Relaxed surfaces of Ir3Sn7 (Im-3m)

Miller indices refer to the conventional cell with roughly a = 9.3 Å. A slab's termination, or an adsorbate's site, needn't be the most stable one. Unless it was free, the lattice is the bulk crystal's, which may come from another functional.

A (211) slab (18 Ir and 42 Sn atoms), relaxed in LDA:
60
Lattice="8.0698 0 0 0 13.178 0 0 0 25.7325" pbc="T T F"
Sn 2.896 0.059 7.261
Sn 1.312 10.012 7.253
Sn 4.012 4.804 8.167
Sn 0.793 6.567 8.218
Sn 4.084 8.367 8.154
Sn 6.188 1.994 8.334
Sn 6.242 11.16 8.33
Ir 6.001 6.574 8.56
Ir 3.551 10.994 8.592
Ir 3.57 2.21 8.67
Sn 7.194 4.428 9.602
Sn 7.175 8.722 9.623
Ir 1.843 4.322 9.716
Ir 1.834 8.905 9.693
Sn 1.211 1.684 9.762
Sn 4.491 13.17 9.781
Ir 7.162 13.176 9.847
Sn 1.306 11.598 9.983
Sn 2.545 6.609 10.859
Sn 4.032 3.297 11.015
Sn 4.035 9.888 10.983
Sn 5.342 6.58 11.062
Sn 6.749 1.675 11.909
Sn 6.731 11.508 11.917
Ir 0.824 0 12.185
Sn 0.88 4.424 12.203
Sn 0.87 8.763 12.199
Sn 3.511 0.013 12.315
Ir 6.232 4.328 12.251
Ir 6.231 8.844 12.262
Sn 7.249 6.576 13.417
Sn 1.81 2.165 13.529
Ir 4.528 2.261 13.481
Ir 1.866 6.589 13.547
Ir 4.529 10.923 13.47
Sn 1.82 11.004 13.533
Sn 4.011 4.914 13.823
Sn 4.029 8.259 13.815
Sn 5.418 0.009 14.67
Sn 6.728 3.292 14.717
Sn 6.725 9.879 14.749
Sn 0.145 13.158 14.874
Sn 1.384 8.169 15.749
Ir 3.598 6.591 15.885
Ir 0.847 2.267 16.016
Sn 1.479 4.905 15.97
Sn 6.268 6.597 15.952
Ir 0.856 10.862 16.039
Sn 3.566 2.161 16.13
Sn 3.585 11.045 16.11
Ir 7.189 4.379 17.062
Ir 7.209 8.773 17.141
Ir 4.759 0.015 17.173
Sn 4.572 4.595 17.399
Sn 4.518 8.607 17.402
Sn 1.897 0.022 17.514
Sn 6.748 1.785 17.565
Sn 6.676 11.4 17.578
Sn 7.864 6.53 18.472
Sn 1.378 9.755 18.48

A (211) slab (18 Ir and 42 Sn atoms), relaxed in LDA with the first 20 atoms held:
60
Lattice="8.0698 0 0 0 13.178 0 0 0 24.7814" pbc="T T F"
Sn 2.717 0 10.964
Sn 8.042 0 10.964
Sn 1.345 3.294 10.964
Sn 1.345 9.883 10.964
Sn 4.035 4.942 11.915
Sn 4.035 8.236 11.915
Sn 6.267 2.174 12.219
Ir 6.226 6.589 12.16
Sn 6.267 11.004 12.219
Ir 3.536 2.259 12.268
Sn 0.887 6.589 12.258
Ir 3.536 10.919 12.268
Sn 4.492 0 13.474
Ir 1.844 4.33 13.464
Sn 7.182 4.415 13.513
Ir 1.844 8.848 13.464
Sn 7.182 8.763 13.513
Ir 7.224 0 13.572
Sn 1.345 1.647 13.817
Sn 1.345 11.531 13.817
Sn 5.2 6.589 7.127
Sn 6.826 3.29 7.188
Sn 0.161 6.589 7.183
Sn 6.826 9.888 7.188
Sn 1.417 1.749 8.134
Sn 1.417 11.429 8.134
Sn 6.22 0 8.201
Sn 3.5 4.5 8.175
Sn 3.5 8.678 8.175
Ir 3.403 0 8.505
Ir 0.858 4.396 8.584
Ir 0.858 8.782 8.584
Sn 4.527 2.18 9.614
Sn 4.527 10.998 9.614
Ir 7.243 2.274 9.709
Sn 1.864 6.589 9.704
Ir 7.243 10.904 9.709
Ir 4.525 6.589 9.842
Sn 6.691 4.962 9.955
Sn 6.691 8.216 9.955
Sn 4.04 3.35 14.664
Sn 2.68 6.589 14.685
Sn 4.04 9.828 14.664
Sn 5.495 6.589 14.807
Ir 0.939 0 15.899
Sn 6.825 1.636 15.983
Ir 6.226 4.342 15.996
Ir 6.226 8.836 15.996
Sn 6.825 11.542 15.983
Sn 0.862 4.421 16.122
Sn 0.862 8.757 16.122
Sn 3.796 0 16.251
Ir 4.469 2.392 16.953
Ir 4.469 10.786 16.953
Ir 2.029 6.589 17.175
Sn 1.918 2.004 17.329
Sn 1.918 11.174 17.329
Sn 7.245 6.589 17.386
Sn 4.033 4.898 17.566
Sn 4.033 8.28 17.566

A (111) slab (24 Ir and 56 Sn atoms), relaxed in LDA:
80
Lattice="13.178 0 0 6.589 11.4125 0 0 0 25.0248" pbc="T T F"
Sn 0 0 7.259
Sn 13.178 5.293 7.932
Sn 11.172 8.766 7.932
Sn 15.183 8.766 7.932
Ir 2.303 1.33 8.258
Ir 10.875 1.33 8.258
Ir 6.589 8.753 8.258
Sn 4.907 0.797 8.487
Sn 8.271 0.797 8.487
Sn 3.144 3.851 8.487
Sn 10.034 3.851 8.487
Sn 4.826 6.765 8.487
Sn 8.352 6.765 8.487
Sn 13.178 2.54 8.88
Sn 8.789 10.142 8.88
Sn 17.567 10.142 8.88
Ir 10.975 6.337 9.068
Ir 15.38 6.337 9.068
Ir 13.178 10.152 9.068
Sn 6.589 3.804 9.384
Sn 13.178 7.608 9.86
Ir 6.589 1.178 10.674
Ir 4.315 5.117 10.674
Ir 8.863 5.117 10.674
Sn 2.192 1.266 10.834
Sn 10.986 1.266 10.834
Sn 6.589 8.881 10.834
Sn 11.527 4.736 11.155
Sn 14.829 4.736 11.155
Sn 9.865 7.615 11.155
Sn 16.491 7.615 11.155
Sn 11.516 10.474 11.155
Sn 14.84 10.474 11.155
Sn 4.527 2.614 11.563
Sn 8.651 2.614 11.563
Sn 6.589 6.185 11.563
Ir 13.178 2.616 11.683
Ir 8.855 10.104 11.683
Ir 17.501 10.104 11.683
Sn 0 0 12.44
Sn 13.178 7.608 12.584
Ir 13.178 4.992 13.342
Ir 10.912 8.916 13.342
Ir 15.444 8.916 13.342
Sn 6.589 1.423 13.462
Sn 4.527 4.995 13.462
Sn 8.651 4.995 13.462
Sn 11.527 2.872 13.87
Sn 14.829 2.872 13.87
Sn 8.251 8.546 13.87
Sn 18.105 8.546 13.87
Sn 9.902 11.406 13.87
Sn 16.454 11.406 13.87
Sn 10.986 6.343 14.191
Sn 15.37 6.343 14.191
Sn 13.178 10.14 14.191
Ir 4.315 2.491 14.35
Ir 8.863 2.491 14.35
Ir 6.589 6.43 14.35
Sn 0 0 15.165
Sn 6.589 3.804 15.641
Ir 2.203 1.272 15.957
Ir 10.975 1.272 15.957
Ir 6.589 8.869 15.957
Sn 13.178 5.068 16.144
Sn 10.978 8.878 16.144
Sn 15.378 8.878 16.144
Sn 4.826 0.844 16.538
Sn 8.352 0.844 16.538
Sn 3.144 3.757 16.538
Sn 10.034 3.757 16.538
Sn 4.907 6.811 16.538
Sn 8.271 6.811 16.538
Ir 10.875 6.279 16.767
Ir 15.481 6.279 16.767
Ir 13.178 10.267 16.767
Sn 13.178 2.316 17.092
Sn 8.594 10.255 17.092
Sn 17.761 10.255 17.092
Sn 13.178 7.608 17.766

A (110) slab (12 Ir and 28 Sn atoms), relaxed in LDA with the first 14 atoms held:
40
Lattice="8.0698 0 0 -2.6899 7.6083 0 0 0 27.498" pbc="T T F"
Ir 0.846 1.196 12.102
Sn 3.577 1.294 12.102
Sn 0.027 3.804 12.102
Sn 5.352 3.804 12.102
Sn 1.802 6.314 12.102
Ir 4.534 6.412 12.102
Sn 6.725 0.951 13.749
Sn -1.345 6.657 13.749
Sn 1.802 2.549 14.276
Sn 3.577 5.059 14.276
Ir 4.534 2.5 14.36
Ir 0.846 5.108 14.36
Sn 4.035 0 15.396
Sn -1.345 3.804 15.396
Sn 1.238 4.831 7.263
Sn 0.808 1.236 7.478
Sn 4.484 6.434 7.478
Ir -0.956 6.382 7.949
Ir 6.316 1.24 8.041
Sn 3.941 0.183 8.553
Sn 6.521 3.832 8.553
Ir 4.549 2.489 9.935
Sn 1.813 2.581 9.85
Sn 3.551 5.038 9.85
Ir 0.803 5.139 9.918
Sn 6.726 0.95 10.516
Sn -1.343 6.656 10.484
Ir 6.234 1.298 16.425
Ir -0.863 6.316 16.407
Sn 0.862 1.216 16.486
Sn 4.521 6.391 16.486
Sn 4.093 2.812 17.03
Sn 1.252 4.821 17.141
Ir 1.861 2.616 18.455
Ir 3.534 4.982 18.455
Sn 2.483 0.055 18.837
Sn -0.791 2.48 18.773
Sn 6.155 5.249 18.837
Sn 2.778 7.527 18.773
Sn 3.687 3.099 20.276

A (321) slab (30 Ir and 70 Sn atoms), relaxed in LDA:
100
Lattice="8.0698 0 0 -2.6899 20.1297 0 0 0 25.989" pbc="T T F"
Sn 0.803 1.755 7.069
Sn -0.858 15.243 7.194
Sn 6.724 4.513 7.447
Sn 4.15 9.61 7.386
Ir 6.31 1.902 7.538
Ir 1.746 15.579 7.546
Sn 4.522 19.543 7.708
Sn 3.507 6.251 7.82
Sn 5.527 12.819 7.892
Sn 2.553 13.079 7.905
Sn 1.102 18.05 7.972
Sn 6.794 7.988 8.065
Ir 0.649 6.196 8.159
Ir -0.953 19.722 8.239
Sn 3.928 1.146 8.329
Sn 4.106 16.223 8.512
Sn 0.836 10.727 8.585
Sn 1.829 3.885 8.762
Ir 4.534 3.775 8.875
Ir 6.241 10.474 8.994
Sn 1.815 8.145 9.574
Ir 4.537 8.228 9.722
Sn 0.831 14.845 9.807
Ir -1.835 14.882 9.777
Sn -1.398 17.612 9.817
Sn 6.72 2.512 9.961
Sn 3.998 10.804 10.446
Sn 3.543 19.186 10.394
Sn 1.351 0.752 10.521
Sn 5.253 5.773 10.452
Sn -0.885 12.448 10.467
Ir 0.807 19.204 10.484
Sn -0.017 5.729 10.608
Ir 1.834 12.468 10.58
Sn 4.024 14.018 11.031
Sn 6.729 8.959 11.146
Sn 3.545 3.399 11.316
Ir 4.545 16.715 11.276
Ir 0.847 3.291 11.381
Sn 1.844 16.883 11.37
Ir 7.201 1.007 12.144
Sn 3.561 7.636 12.146
Sn 4.488 0.917 12.168
Ir 0.856 7.73 12.204
Sn 1.341 10.415 12.304
Sn -1.345 15.48 12.387
Ir 3.529 12.005 12.903
Sn 5.327 18.698 12.944
Sn 6.713 3.574 13.002
Sn 1.827 5.281 12.976
Sn 6.243 11.973 13.013
Sn 1.357 13.68 12.987
Sn 0.053 18.686 13.045
Ir 4.54 5.249 13.086
Sn 1.345 1.774 13.602
Sn 6.729 6.839 13.685
Ir -0.856 9.524 13.785
Sn 4.509 9.618 13.843
Ir 0.869 16.247 13.845
Sn 3.581 16.337 13.821
Sn 6.226 0.371 14.619
Ir -0.847 13.963 14.608
Ir 3.525 0.539 14.713
Sn 4.525 13.855 14.673
Sn 1.341 8.295 14.843
Sn 4.045 3.236 14.958
Ir 6.236 4.786 15.409
Sn 0.017 11.525 15.381
Sn 0.885 4.806 15.522
Sn 4.071 6.45 15.543
Sn 2.817 11.481 15.537
Sn -1.351 16.503 15.468
Ir 4.573 18.18 15.505
Sn 1.837 18.198 15.595
Sn 1.35 14.742 16.028
Ir 1.835 2.372 16.212
Sn 7.239 2.409 16.182
Sn -1.292 19.771 16.172
Ir 3.533 9.026 16.267
Sn 6.255 9.109 16.415
Ir 1.829 6.78 16.995
Ir 3.536 13.479 17.114
Sn 6.24 13.369 17.227
Sn -0.836 6.527 17.404
Sn 3.963 1.031 17.477
Sn 4.142 16.108 17.66
Ir -0.649 11.058 17.83
Ir -1.737 17.662 17.75
Sn 1.276 9.266 17.924
Sn 4.278 19.334 18.017
Sn 5.517 4.175 18.084
Sn 2.543 4.435 18.097
Sn 4.563 11.003 18.169
Sn 0.858 17.841 18.281
Ir 6.324 1.675 18.443
Sn 1.345 12.741 18.542
Ir 1.76 15.352 18.451
Sn 3.92 7.644 18.603
Sn 0.858 2.011 18.795
Sn -0.803 15.499 18.92
